Relaxed structures: Ru3Au on amorphous SiO2

The learned potential PET-MAD made the oxide and the electrode by melting and quenching. DFT then relaxed the atoms toward forces of 0.1 eV/Å.

A periodic stack of oxide and electrode (Au21O68Ru63Si34), relaxed in r2SCAN:
186
Lattice="10.5 0 0 0 10.5 0 0 0 26.4132" pbc="T T T"
Si 5.253 1.412 0.066
Si 2.118 7.614 0.177
O 6.39 8.04 0.183
O 1.642 6.064 0.288
O 3.846 2.122 0.363
Si 4.913 8.761 0.362
O 8.868 9.159 0.396
O 8.178 3.495 0.573
Si 2.618 2.883 1.079
Si 7.765 8.207 1.072
O 6.339 1.687 1.221
O 1.726 8.574 1.425
O 8.557 6.849 1.563
Si 7.697 2.4 1.742
O 1.657 1.887 1.903
O 4.567 8.87 1.925
O 8.793 1.242 2.11
O 3.224 3.983 2.113
O 7.231 8.884 2.426
Si 1.457 9.166 2.938
O 10.38 9.666 2.918
Si 5.722 9.034 3.003
Si 8.85 6.471 3.11
O 7.313 3.079 3.175
Si 9.453 0.443 3.398
O 2.236 0.003 3.49
Si 1.609 1.527 3.487
O 10.023 5.382 3.584
Si 3.398 3.936 3.733
O 5.717 10.489 3.67
O 7.465 6.008 3.819
O 2.035 7.948 3.86
O 0.075 1.462 4.03
O 5.436 7.829 4.004
O 4.893 3.486 4.113
O 9.505 7.585 4.17
O 2.414 2.721 4.258
O 3.132 5.439 4.294
O 8.275 0.052 4.478
Si 6.391 3.08 4.524
Si 2.607 6.853 4.923
Si 6.701 0.152 4.964
Si 10.214 6.318 4.981
O 6.441 1.693 5.383
Si 7.407 5.712 5.427
O 6.939 4.188 5.574
O 1.179 6.386 5.635
Si 5.392 7.928 5.609
O 3.796 7.524 5.863
O 6.104 9.414 5.927
O 8.982 5.825 6.009
O 6.399 6.761 6.145
Au 10.236 8.781 7.048
Au 1.223 0.576 7.275
Au 3.035 2.537 7.72
Au 9.529 2.24 7.803
Au 5.439 3.782 8.151
Ru 9.261 6.403 8.188
Au 7.362 0.466 8.306
Au 2.969 5.054 8.643
Ru 0.279 4.334 9.001
Ru 8.204 4.275 9.002
Ru 8.368 8.357 9.017
Au 3.7 0.211 9.143
Ru 1.422 9.207 9.227
Au 6.237 6.199 9.29
Ru 9.774 10.383 9.294
Ru 0.963 6.881 9.464
Au 5.851 9.057 9.589
Au 3.585 7.516 9.651
Au 1.346 1.838 9.844
Ru 8.579 1.989 10.359
Ru 5.888 1.239 10.514
Ru 3.865 2.958 10.478
Ru 6.497 3.603 10.566
Ru 9.595 5.743 10.653
Ru 1.682 4.972 11.118
Ru 10.005 8.335 11.058
Ru 7.593 7.441 11.196
Ru 8.041 10.047 11.249
Ru 10.195 3.388 11.489
Au 4.358 5.485 11.457
Ru 2.108 9.552 11.484
Ru 10.391 0.482 11.795
Ru 3.731 0.752 11.877
Au 4.811 8.414 12.059
Ru 1.483 7.179 12.34
Ru 1.998 2.587 12.397
Au 6.882 5.293 12.612
Ru 7.78 2.621 12.715
Ru 5.283 2.773 12.711
Ru 6.173 0.288 12.801
Ru 9.359 6.647 12.947
Ru 7.555 8.671 13.404
Ru 0.716 4.847 13.527
Ru 1.61 0.358 13.666
Ru 8.61 0.417 13.709
Ru 10.357 8.897 13.662
Ru 10.331 2.324 13.779
Au 3.416 4.278 13.857
Ru 2.907 8.839 14.135
Ru 8.824 4.319 14.218
Au 4.905 6.612 14.251
Ru 4.06 0.946 14.41
Ru 5.394 9.221 14.65
Ru 2.142 6.583 14.819
Ru 6.521 1.607 14.939
Ru 6.175 4.159 15.119
Ru 7.496 6.593 15.108
Ru 2.012 2.332 15.208
Ru 10.07 6.45 15.392
Ru 10.448 0.251 15.536
Ru 8.741 8.86 15.678
Ru 8.859 2.183 15.896
Ru 0.27 4.014 15.992
Ru 1.056 8.46 16.085
Ru 2.453 0.038 16.25
Ru 4.391 2.736 16.294
Ru 3.691 5.207 16.349
Ru 3.812 7.98 16.426
Ru 8.229 4.647 16.569
Ru 5.099 0.082 16.725
Ru 6.389 8.384 16.787
Ru 7.596 0.233 16.982
Ru 5.912 5.892 17.085
Ru 6.719 2.723 17.241
Ru 1.49 5.978 17.151
Ru 8.395 7.043 17.45
Ru 0.61 1.751 17.465
Ru 2.341 3.487 17.462
Ru 3.358 1.272 18.097
Au 9.996 9.707 18.06
Ru 8.897 1.756 18.418
Au 10.272 4.309 18.648
Au 0.024 7.136 18.942
Au 7.508 4.746 19.095
O 3.157 9.889 20.284
O 3.227 2.188 20.417
O 4.457 4.731 20.399
O 4.853 7.492 20.549
O 7.754 0.646 20.554
O 9.829 9.304 20.799
O 5.682 2.47 20.974
Si 4.389 9.011 20.967
O 5.485 10.233 20.995
Si 2.807 0.775 21.126
Si 4.271 3.276 21.111
O 1.211 0.783 21.33
Si 6.365 1.066 21.334
Si 4.771 6.042 21.348
Si 8.471 9.979 21.45
Si 0.244 10.141 21.903
O 7.396 8.931 22.063
O 6.075 5.555 22.276
O 3.505 6.106 22.385
O 3.852 8.739 22.481
O 9.394 0.268 22.588
O 3.62 0.782 22.556
O 3.708 3.553 22.625
O 6.9 1.26 22.862
O 1.04 9.184 22.911
Si 3.436 4.922 23.501
Si 4 9.986 23.494
Si 6.825 8.766 23.597
Si 6.159 5.756 23.937
O 5.58 9.813 23.924
O 6.168 7.365 23.957
O 8.281 3.014 24.344
O 2.02 4.965 24.286
Si 7.27 1.751 24.358
O 8.223 8.882 24.395
O 4.741 5.141 24.484
Si 1.302 9.423 24.492
O 2.818 10.036 24.621
O 7.387 5.26 24.91
O 5.847 2.032 25.095
O 0.045 10.266 25.09
O 8.051 0.716 25.331
O 1.288 8.03 25.264
Si 8.982 9.912 25.386
Si 8.492 4.156 25.487
O 10.026 4.767 25.471
Si 1.162 4.865 25.686
O 3.708 7.836 26.204
O 5 10.316 26.332
O 1.659 3.503 26.367

A periodic stack of oxide and electrode (Au21O68Ru63Si34), relaxed in r2SCAN:
186
Lattice="10.5 0 0 0 10.5 0 0 0 27.3338" pbc="T T T"
O 1.605 5.95 0.006
O 3.807 0.071 0.132
O 2.864 3.658 0.656
O 5.454 8.638 0.929
Si 6.853 7.853 1.042
O 10.218 7.619 1.107
Si 0.696 6.342 1.3
O 8.012 8.931 1.346
Si 4.413 9.782 1.375
O 10.364 4.968 1.56
O 1.855 1.427 1.933
Si 9.473 8.756 2.012
O 3.156 8.972 2.013
O 10.235 10.183 1.952
Si 2.623 2.878 2.078
O 5.15 0.383 2.311
O 6.713 6.745 2.252
O 10.045 2.372 2.522
Si 0.427 0.988 2.619
O 1.622 6.825 2.56
Si 0.054 3.906 2.781
O 3.997 2.63 2.891
O 4.15 6.653 2.942
O 1.664 3.793 3.015
Si 2.903 7.7 2.977
Si 5.633 7.058 3.413
Si 4.772 1.361 3.537
O 9.229 8.234 3.532
O 5.703 8.689 3.76
O 9.844 4.652 3.982
O 0.715 0.494 4.155
O 6.038 1.952 4.373
O 3.839 0.479 4.541
O 2.785 8.386 4.451
O 7.421 4.256 4.944
O 8.721 1.968 5.016
O 5.923 6.706 5.003
Si 9.002 8.1 5.135
Si 7.245 2.635 5.189
Si 8.917 4.901 5.263
Si 6.03 8.334 5.35
Si 3.379 9.635 5.299
O 8.983 6.517 5.531
Si 0.537 10.412 5.648
O 7.564 8.731 5.667
O 10.165 9.047 5.776
O 4.738 9.063 6.114
O 2.077 10.074 6.221
O 9.553 3.978 6.447
O 10.43 1.101 6.579
Si 9.193 2.348 6.653
O 7.391 2.371 6.846
Au 2.331 3.695 7.402
Au 4.272 5.725 7.758
Ru 4.56 8.598 8.375
Au 1.622 6.119 8.494
Ru 2.415 10.16 8.527
Ru 0.006 1.778 8.644
Ru 6.717 2.371 8.872
Ru 4.522 3.243 8.921
Ru 6.813 5.096 8.915
Au 9.298 6.109 8.861
Ru 7.005 7.629 8.947
Ru 6.941 10.148 8.964
Ru 4.692 0.687 9.172
Ru 2.39 2.005 9.467
Ru 8.751 3.469 9.744
Ru 0.685 3.9 9.741
Ru 8.81 0.817 10.039
Ru 5.016 6.683 10.049
Ru 2.765 8.075 10.032
Ru 0.436 9.875 10.038
Ru 8.738 8.679 10.318
Ru 0.433 7.46 10.451
Ru 5.397 9.183 10.658
Au 3.202 4.721 10.777
Ru 6.241 3.822 10.977
Ru 2.87 10.453 10.987
Ru 7.277 6.421 11.232
Ru 6.582 1.27 11.292
Ru 0.671 1.506 11.287
Ru 4.171 2.179 11.278
Au 9.53 5.131 11.616
Ru 8.715 2.423 12.114
Au 1.682 6.226 12.448
Ru 7.12 8.853 12.443
Ru 9.145 10.399 12.399
Ru 9.614 7.684 12.577
Au 3.469 8.34 12.647
Ru 4.894 0.147 12.744
Au 5.065 6.062 12.663
Ru 1.029 9.655 12.672
Au 0.74 3.597 12.952
Ru 2.574 1.397 13.264
Ru 5.592 2.58 13.339
Ru 7.51 4.26 13.481
Au 3.364 4.124 13.555
Ru 7.438 6.746 13.875
Ru 7.331 0.753 14.003
Ru 9.819 5.761 14.313
Ru 5.664 8.583 14.545
Ru 0.182 0.602 14.595
Ru 1.119 7.798 14.557
Ru 9.268 2.856 14.713
Au 8.765 8.95 14.796
Ru 2.52 9.906 14.908
Ru 3.784 7.215 15.048
Ru 4.748 0.676 15.168
Ru 5.536 5.188 15.177
Ru 1.659 2.647 15.331
Au 1.849 5.328 15.548
Ru 6.837 2.789 15.614
Ru 4.207 3.039 15.896
Ru 8.008 5.059 15.896
Ru 8.655 0.956 16.329
Ru 6.657 9.906 16.387
Ru 10.114 6.966 16.466
Ru 6.769 7.281 16.46
Ru 0.285 9.46 16.515
Ru 2.901 1.127 16.861
Ru 2.176 7.758 16.857
Ru 4.14 9.451 16.95
Ru 0.41 1.524 17.107
Au 10.351 4.168 17.083
Ru 4.676 6.461 17.251
Ru 5.483 1.476 17.466
Ru 5.822 4.141 17.536
Ru 8.61 8.743 17.535
Ru 7.977 3.043 17.824
Au 3.04 4.33 17.952
Au 8.415 6.026 18.433
Au 1.839 9.939 18.588
Au 1.051 6.206 18.694
Au 7.697 0.501 18.834
Au 6.085 8.584 18.773
Au 3.425 7.727 19.309
O 0.337 2.887 20.045
O 2.636 1.826 20.892
O 6.232 5.39 21.04
O 5.122 0.652 21.088
Si 1.041 1.832 21.13
O 0.487 0.307 21.231
Si 10.335 3.861 21.305
O 8.72 3.968 21.256
O 0.218 8.036 21.3
Si 4.076 1.848 21.593
O 4.738 3.299 21.587
O 0.402 5.369 21.619
Si 7.682 5.104 21.788
O 8.554 6.46 21.924
Si 10.156 6.733 22.112
Si 0.379 9.454 22.121
Si 5.434 4.583 22.262
O 0.546 2.817 22.37
Si 5.069 10.492 22.599
O 4.346 9.048 22.73
O 1.713 9.331 23.04
O 9.512 9.477 23.029
O 4.004 1.18 23.1
O 6.875 4.417 23.074
O 4.331 5.264 23.206
O 6.446 0.062 23.441
O 10.321 7.13 23.711
Si 3.072 8.817 23.743
O 2.986 7.259 24.164
Si 9.388 8.377 24.249
O 0.113 1.332 24.549
O 7.946 7.684 24.504
Si 4.033 6.086 24.573
O 5.432 6.776 25.034
Si 6.557 0.194 25.068
O 3.385 9.667 25.071
O 8.036 0.754 25.47
Si 6.687 7.663 25.525
O 9.819 9.321 25.522
Si 9.644 0.463 25.589
O 5.271 1.056 25.576
O 3.385 5.086 25.691
O 6.307 9.225 25.699
O 2.563 1.543 25.76
Si 1.009 1.983 25.799
Si 3.767 0.484 25.924
O 1.123 3.598 26.036
Si 2.251 4.564 26.755
O 10.47 1.176 26.853
O 7.132 7.096 26.978

A periodic stack of oxide and electrode (Au21O68Ru63Si34), relaxed in r2SCAN:
186
Lattice="10.5 0 0 0 10.5 0 0 0 27.5248" pbc="T T T"
Si 2.241 6.159 0.046
O 10.413 2.854 0.389
Si 0.874 10.334 0.425
O 0.673 6.287 0.485
Si 10.121 7.532 0.527
O 0.438 8.867 0.889
O 3.093 5.347 1.179
O 5.57 9.266 1.16
Si 3.239 3.718 1.318
O 8.919 7.428 1.593
O 0.916 0.827 1.696
Si 0.515 2.399 1.843
O 4.493 3.112 2.122
O 1.88 3.232 2.06
O 6.308 1.11 2.35
Si 6.062 9.985 2.523
O 9.907 2.627 3.007
O 7.459 9.237 2.989
Si 5.553 2.37 3.098
Si 8.564 8.023 3.057
O 4.754 9.819 3.49
O 6.446 3.587 3.704
O 10.004 8.362 3.773
O 7.954 6.775 3.879
O 2.467 0.957 4.243
O 4.916 1.669 4.418
Si 3.978 0.337 4.512
O 9.678 4.747 4.521
Si 9.656 3.115 4.554
O 3.833 5.521 4.876
Si 8.694 5.936 5.05
O 1.46 6.662 4.983
Si 0.299 7.813 5.107
O 8.197 2.765 5.289
Si 6.846 3.773 5.282
O 0.384 2.44 5.36
Si 1.863 1.783 5.553
O 2.91 3.004 5.805
O 7.458 5.199 5.792
O 0.995 9.101 5.759
Si 2.839 6.461 5.861
O 9.584 7.005 5.909
O 3.825 10.075 5.914
Si 3.883 4.273 5.981
O 5.439 3.731 6.151
O 3.108 7.881 6.549
Si 2.391 9.501 6.615
O 1.823 0.716 6.774
O 3.055 5.269 7.05
Au 8.126 2.334 8.341
Au 9.858 0.302 8.418
Au 8.596 4.991 8.611
Au 5.823 7.413 8.633
Au 10.36 7.068 8.868
Au 1.586 9.167 8.915
Ru 7.523 9.397 9.241
Au 3.04 0.891 9.31
Au 4.665 3.049 9.538
Au 1.785 5.174 9.64
Ru 10.49 3.09 9.658
Au 3.407 7.399 9.909
Ru 6.349 5.097 10.172
Au 6.606 1.218 10.328
Ru 7.935 7.157 10.292
Ru 5.048 9.548 10.399
Au 9.79 9.25 10.693
Ru 0.637 0.96 10.883
Ru 8.275 3.367 10.887
Ru 2.349 2.937 11.061
Ru 9.889 5.398 11.084
Ru 4.043 5.029 11.319
Ru 1.072 7.462 11.439
Ru 5.643 7.128 11.542
Ru 2.559 9.614 11.571
Ru 4.241 1.174 11.784
Ru 7.203 9.316 11.76
Ru 8.871 0.987 11.903
Ru 5.861 3.344 12.038
Ru 0 3.118 12.152
Ru 7.583 5.499 12.36
Ru 1.621 5.113 12.484
Ru 9.207 7.544 12.63
Ru 3.244 7.211 12.736
Ru 4.843 9.372 12.93
Ru 1.928 1.283 13.037
Ru 6.463 0.98 13.236
Ru 3.479 3.441 13.292
Ru 8.052 3.149 13.421
Ru 5.146 5.57 13.579
Ru 9.728 5.216 13.737
Ru 6.773 7.695 13.801
Ru 0.88 7.354 13.986
Ru 8.353 9.795 13.978
Ru 2.46 9.466 14.207
Au 10.014 1.413 14.261
Ru 4.113 1.067 14.441
Ru 1.145 3.573 14.505
Ru 5.692 3.21 14.654
Ru 2.744 5.621 14.782
Ru 7.365 5.356 14.961
Ru 4.386 7.761 14.968
Ru 8.958 7.413 15.151
Ru 5.993 9.88 15.228
Ru 0.109 9.501 15.382
Ru 7.58 1.534 15.539
Ru 1.776 1.135 15.656
Ru 9.167 3.648 15.787
Ru 3.36 3.295 15.927
Ru 0.373 5.772 16.007
Ru 4.915 5.459 16.179
Ru 1.949 7.91 16.244
Ru 6.539 7.614 16.368
Ru 8.168 9.674 16.546
Ru 3.597 9.963 16.511
Ru 5.237 1.625 16.726
Ru 6.835 3.609 16.919
Ru 9.767 1.099 17.064
Au 0.862 3.288 17.27
Ru 2.586 5.485 17.349
Ru 10.097 8.021 17.358
Au 8.669 5.673 17.514
Ru 4.208 7.581 17.542
Ru 1.115 10.139 17.633
Ru 5.844 9.76 17.743
Ru 3.011 1.586 17.864
Ru 7.538 1.227 18.063
Ru 4.536 3.71 18.094
Au 6.218 5.824 18.654
Au 7.796 8.099 18.815
Au 1.71 7.602 18.983
Au 3.473 9.753 19.231
Au 2.343 3.527 19.634
Au 3.745 5.928 19.783
O 7.33 2.037 20.144
O 9.82 0.559 20.833
O 9.627 3.259 20.757
Si 8.841 1.853 20.935
O 10.26 8.289 21.174
O 5.424 0.785 21.528
O 0.331 5.605 21.453
Si 6.505 1.99 21.65
Si 10.002 9.768 21.845
Si 10.079 4.239 21.962
Si 0.336 7.089 22.14
O 7.988 1.792 22.346
O 8.554 9.647 22.529
O 5.788 3.108 22.615
O 1.814 7.585 22.623
O 3.469 9.676 22.638
O 0.789 9.981 22.844
Si 4.758 0.113 22.88
O 0.532 3.332 22.922
O 8.82 4.719 22.896
Si 2.092 9.062 23.27
O 9.887 7.003 23.463
O 6.021 9.81 23.491
O 4.298 1.35 23.832
Si 7.613 9.764 23.819
Si 5.159 2.717 24.096
Si 9.249 5.674 24.161
Si 0.498 3.423 24.547
O 7.835 8.438 24.647
O 8.057 0.524 24.711
O 4.306 3.898 24.789
O 10.468 4.916 24.922
O 2.249 8.925 24.875
O 1.941 3.055 25.117
O 6.267 2.342 25.198
O 9.996 2.395 25.244
O 8.042 5.992 25.187
Si 7.206 1.237 25.884
Si 3.089 3.883 25.871
Si 7.971 7.469 25.89
O 2.519 5.36 26.178
O 4.514 9.112 26.189
Si 2.926 8.97 26.355
O 9.4 7.67 26.612
O 6.519 0.041 26.688
Si 9.735 1.936 26.765
O 10.272 0.417 26.916
O 8.14 1.997 26.949
O 6.724 7.807 26.859
Si 5.836 9.156 27.109
O 2.301 10.214 27.185
O 3.413 3.179 27.299
O 2.737 7.65 27.258

A periodic stack of oxide and electrode (Au21O68Ru63Si34), relaxed in r2SCAN:
186
Lattice="10.5 0 0 0 10.5 0 0 0 26.612" pbc="T T T"
O 3.625 9.049 0.049
Si 7.501 4.318 0.12
O 6.196 5.256 0.252
O 0.153 3.001 0.699
O 8.84 5.008 0.703
Si 4.707 5.691 0.702
O 8.341 9.258 0.851
O 2.743 2.439 1.026
O 7.324 2.955 0.974
O 0.859 5.482 1.236
Si 10.17 4.391 1.377
O 4.685 7.112 1.492
Si 3.603 8.322 1.515
O 4.123 4.578 1.71
O 2.126 7.735 1.795
O 5.128 2.15 2.041
Si 3.788 3.05 2.088
O 9.997 7.553 2.121
Si 0.921 6.777 2.212
Si 9.21 8.96 2.17
Si 6.647 2.568 2.38
O 10.347 10.076 2.433
O 3.914 9.379 2.686
O 9.926 4.199 2.978
O 7.525 1.411 3.11
O 1.087 1.587 3.404
O 6.628 3.82 3.441
O 8.158 9.094 3.4
O 3.201 3.057 3.595
O 1.087 6.139 3.709
O 7.521 6.589 3.723
Si 0.304 0.244 3.823
Si 0.193 4.884 4.25
Si 4.457 9.578 4.199
Si 7.236 8.114 4.259
O 4.868 0.624 4.393
Si 1.964 2.473 4.438
O 5.721 8.564 4.358
Si 8.085 1.278 4.634
O 9.517 0.619 4.728
O 1.123 9.815 4.84
O 1.085 3.741 4.969
Si 6.815 3.67 5.049
O 9.572 5.501 5.246
Si 8.108 6.133 5.197
O 8.202 2.798 5.282
O 3.43 9.317 5.405
O 7.054 0.521 5.611
O 5.618 2.78 5.644
O 2.348 1.452 5.662
O 7.932 7.701 5.75
Si 5.532 1.14 5.801
O 7.009 5.091 5.777
Si 2.197 10.222 6.092
Au 3.015 6.519 6.343
O 4.839 0.689 7.122
Au 3.714 3.921 7.234
Ru 10.231 10.316 7.399
Ru 9.095 2.305 7.595
Ru 1.467 2.177 7.672
Ru 1.11 7.997 7.854
Ru 8.488 8.309 7.898
Ru 6.163 6.524 8.36
Ru 2.09 10.209 8.48
Ru 1.887 5.589 8.563
Ru 3.798 7.879 8.551
Ru 8.211 0.231 8.846
Ru 3.935 1.456 8.786
Ru 8.144 5.022 8.846
Ru 6.041 3.557 8.911
Ru 6.213 9.014 8.917
Ru 0.033 3.782 9.039
Ru 10.157 6.528 9.251
Ru 0 1.23 9.428
Ru 4.26 5.285 9.406
Ru 2.487 3.362 9.668
Ru 10.082 9.056 9.677
Ru 8.257 2.763 9.923
Ru 6.152 1.078 10.003
Ru 7.798 7.335 10.108
Ru 4.08 9.801 10.129
Ru 1.9 7.645 10.248
Ru 5.209 7.375 10.577
Ru 4.732 2.94 10.924
Au 2.238 0.994 11.046
Ru 0.935 5.304 11.053
Ru 6.129 5.04 11.299
Ru 8.669 4.97 11.324
Au 8.97 0.392 11.61
Au 6.639 9.513 11.594
Ru 9.952 7.264 11.714
Au 10.417 2.78 11.76
Au 3.433 5.647 11.819
Ru 7.278 2.731 12.115
Au 0.852 9.456 12.187
Au 3.503 8.643 12.544
Au 2.492 3.168 12.677
Au 4.579 0.947 12.804
Ru 7.705 7.325 12.786
Ru 10.192 5.059 13.319
Ru 1.544 6.855 13.293
Ru 5.198 3.751 13.396
Ru 5.289 6.36 13.55
Ru 7.483 4.887 13.672
Ru 7.369 0.897 13.81
Au 0.701 0.995 13.976
Au 5.705 8.966 14.082
Ru 9.061 9.566 14.064
Ru 9.06 2.847 14.269
Ru 9.662 7.231 14.449
Ru 3.156 5.108 14.578
Ru 1.172 8.785 14.93
Ru 0.946 3.643 14.95
Ru 3.138 10.446 15.082
Ru 3.567 2.576 15.205
Ru 3.495 7.623 15.25
Ru 7.182 7.007 15.289
Ru 5.54 0.777 15.378
Ru 6.76 2.971 15.383
Ru 9.077 5.033 15.672
Ru 5.459 5.066 15.67
Ru 1.211 6.184 15.689
Ru 8.973 0.845 15.946
Ru 7.334 9.332 16.182
Ru 1.543 1.6 16.482
Ru 9.857 9.155 16.451
Ru 4.788 9.301 16.745
Ru 9.868 2.902 16.848
Ru 2.356 4.034 16.934
Ru 3.858 1.157 17.265
Au 1.979 9.453 17.394
Ru 4.726 3.426 17.458
Au 6.836 1.37 17.633
Au 5.645 6.889 17.645
Au 8.525 7.102 17.62
Au 7.431 4.366 17.655
Au 2.756 6.671 17.822
Au 0.126 5.338 18.04
Au 4.112 8.719 19.174
O 4.935 4.068 19.601
O 7.522 3.36 20.616
O 2.651 2.464 20.674
O 10.368 3.506 20.671
Si 3.739 3.719 20.739
Si 6.144 4.218 20.807
O 2.468 4.777 20.914
O 9.158 1.281 21.22
Si 1.427 3.498 21.194
O 6.531 5.752 21.173
O 0.119 9.453 21.249
Si 8.952 2.889 21.291
O 8.678 7.334 21.333
O 4.97 3.678 21.863
Si 9.879 0.166 22.13
Si 9.726 8.325 22.067
Si 7.425 6.681 22.162
O 1.27 3.252 22.784
O 8.749 3.266 22.841
O 8.883 9.549 22.821
O 6.612 7.896 22.872
O 0.085 7.469 23.145
O 0.249 0.836 23.328
O 8.039 5.759 23.334
O 2.331 5.371 23.744
Si 8.706 4.43 23.953
Si 1.26 4.207 24.07
Si 6.272 8.724 24.221
O 4.915 9.684 24.165
O 3.238 7.726 24.318
O 10.242 4.702 24.376
Si 0.329 7.873 24.709
O 1.081 9.308 24.748
Si 0.464 0.288 24.854
Si 2.668 6.368 24.954
O 7.362 9.605 24.976
O 7.793 3.95 25.187
Si 4.216 8.631 25.215
O 1.863 3.583 25.417
O 5.609 7.74 25.367
O 9.405 8.032 25.448
O 1.212 6.812 25.535
O 9.553 0.211 25.634
O 1.422 1.141 25.802
Si 8.649 9.402 25.887
O 3.672 5.79 26.065
Si 1.535 2.537 26.591

A periodic stack of oxide and electrode (Au21O68Ru63Si34), relaxed in r2SCAN:
186
Lattice="10.5 0 0 0 10.5 0 0 0 27.279" pbc="T T T"
O 1.754 2.342 0.236
Si 1.077 6.641 0.221
Si 0.801 3.667 0.406
O 4.984 8.615 0.733
O 7.513 10.25 0.687
O 1.272 5.144 0.837
O 1.245 10.304 0.897
Si 5.841 5.684 1.348
O 0.732 7.731 1.368
O 10.178 3.307 1.531
O 7.082 6.796 1.503
O 4.421 6.354 1.761
Si 1.386 9.091 1.987
Si 4.374 7.973 2.091
O 2.918 8.653 2.338
Si 7.704 10.476 2.254
O 9.167 0.667 2.425
O 6.369 0.808 2.647
O 6.501 4.756 2.551
O 9.18 5.497 2.632
Si 7.645 5.933 2.793
Si 9.904 4.09 2.913
O 7.718 9.188 3.245
O 0.581 9.616 3.315
O 5.29 8.199 3.412
Si 10.279 0.511 3.605
O 0.921 1.687 3.692
O 0.811 4.293 3.72
O 4.084 1.594 3.918
O 8.933 3.216 3.873
Si 5.624 1.116 4.03
O 7.433 6.762 4.151
Si 6.748 8.252 4.161
Si 1.184 3.006 4.634
O 6.528 2.256 4.753
O 9.365 0.809 4.962
O 5.451 10.352 5.053
Si 9.102 2.404 5.269
O 2.606 3.079 5.33
Si 3.519 1.722 5.465
O 6.829 8.562 5.766
O 0.069 2.923 5.857
O 2.728 0.458 6.043
Si 6.424 2.326 6.416
O 8.07 2.916 6.402
O 4.756 2.078 6.466
Si 5.999 9.796 6.546
O 6.955 0.727 6.815
Au 1.013 6.094 6.971
Au 8.722 6.704 7.025
Au 3.182 7.605 7.728
Ru 2.755 10.421 7.962
Ru 0.449 3.396 8.068
Au 5.54 3.954 8.201
Ru 8.164 3.727 8.419
Ru 2.819 4.484 8.372
Ru 0.51 0.456 8.619
Ru 7.775 0.924 8.71
Ru 10.404 7.993 8.757
Ru 5.013 9.249 8.778
Ru 7.495 8.649 8.862
Ru 2.467 2.108 8.997
Ru 10.011 5.502 9.142
Ru 7.15 6.06 9.121
Ru 5.015 1.362 9.258
Ru 4.417 6.076 9.664
Ru 1.754 6.546 9.774
Ru 9.535 2.255 9.874
Ru 9.288 9.93 10.067
Ru 1.361 9.119 10.326
Ru 1.345 3.982 10.356
Ru 6.947 2.581 10.478
Ru 4.018 3.608 10.52
Ru 8.755 7.42 10.597
Ru 3.475 10.427 10.606
Ru 6.707 10.381 10.642
Ru 8.421 4.596 10.809
Ru 6.106 7.802 10.802
Ru 1.048 1.136 11.023
Ru 3.612 7.944 11.053
Ru 6.005 5.165 11.329
Ru 4.941 1.544 11.851
Au 0.115 6.073 12.003
Au 8.786 1.071 12.171
Au 2.879 5.515 12.255
Ru 2.531 2.622 12.388
Au 10.194 3.279 12.383
Ru 8.063 9.011 12.445
Ru 0.183 9.763 12.622
Ru 5.005 9.443 12.686
Ru 7.285 3.247 12.947
Au 7.802 6.426 12.912
Ru 1.954 8.073 12.883
Ru 2.662 0.142 13.075
Ru 4.78 3.739 13.124
Ru 5.088 6.871 13.233
Ru 6.65 0.688 13.634
Au 1.313 4.287 14.244
Ru 10.016 7.617 14.199
Ru 0.662 1.441 14.27
Ru 9.088 4.6 14.508
Ru 6.661 8.726 14.61
Ru 8.995 9.974 14.635
Ru 6.424 4.995 14.661
Ru 3.751 8.517 14.725
Ru 3.217 2.298 14.796
Ru 8.551 2.123 14.854
Ru 1.151 9.409 14.904
Ru 4.578 0.345 14.974
Ru 3.838 4.952 15.044
Ru 1.933 6.773 15.013
Ru 5.956 2.649 15.21
Ru 8.075 6.659 15.66
Ru 5.401 6.929 15.893
Ru 6.999 0.342 16.131
Ru 0.069 5.935 16.23
Ru 10.414 3.284 16.315
Ru 7.832 3.917 16.524
Ru 9.655 8.413 16.602
Ru 2.325 3.603 16.753
Au 1.858 0.896 16.907
Au 9.618 0.699 17.031
Ru 7.242 8.58 17.082
Au 4.36 9.227 17.268
Au 5.203 4.314 17.412
Au 1.684 8.593 17.425
Au 4.426 1.63 17.496
Au 3.021 6.172 17.483
Au 8.439 6.067 18.148
Au 7.121 2.053 18.205
Au 5.643 6.918 18.562
Au 6.251 10.11 19.026
O 9.143 4.902 20.064
O 1.074 3.433 20.404
O 1.044 6.172 20.39
Si 0.215 4.787 20.669
O 2.284 1.005 21.379
O 2.297 8.639 21.418
Si 1.372 2.365 21.633
Si 8.559 5.172 21.631
Si 1.735 7.079 21.609
O 9.409 9.205 21.732
O 10.381 1.634 21.822
O 8.44 6.771 21.82
O 7.224 4.413 22.101
O 2.876 6.023 22.117
O 10.036 4.687 22.2
Si 2.184 10.089 22.238
Si 9.867 0.16 22.385
O 0.498 7.258 22.619
Si 9.472 7.791 22.571
O 2.148 3.405 22.719
O 4.665 4.176 22.942
O 8.475 0.472 23.122
Si 3.124 4.715 23.083
O 0.761 10.148 23.059
Si 6.226 3.891 23.306
O 6.551 2.304 23.55
O 3.236 10.24 23.46
O 9.051 7.743 24.127
Si 7.839 1.517 24.154
O 9.024 2.584 24.481
O 2.911 5.441 24.558
O 6.597 4.676 24.654
O 2.354 8.19 24.696
Si 2.772 9.768 24.953
Si 3.084 6.868 25.346
O 7.568 0.709 25.528
O 4.644 7.255 25.594
O 1.684 0.264 25.657
Si 9.138 7.409 25.71
O 6.525 8.915 25.906
O 4.048 9.807 25.931
Si 9.383 2.817 26.038
Si 7.189 4.898 26.137
O 8.036 6.276 26.083
O 0.105 3.854 26.223
O 0.022 6.793 26.283
Si 5.042 8.621 26.4
O 9.009 8.902 26.356
Si 7.708 9.864 26.438
O 8.06 3.594 26.627
O 9.997 1.403 26.676
O 2.532 6.865 26.858
Si 1.056 0.923 27.015
O 5.924 5.026 27.161
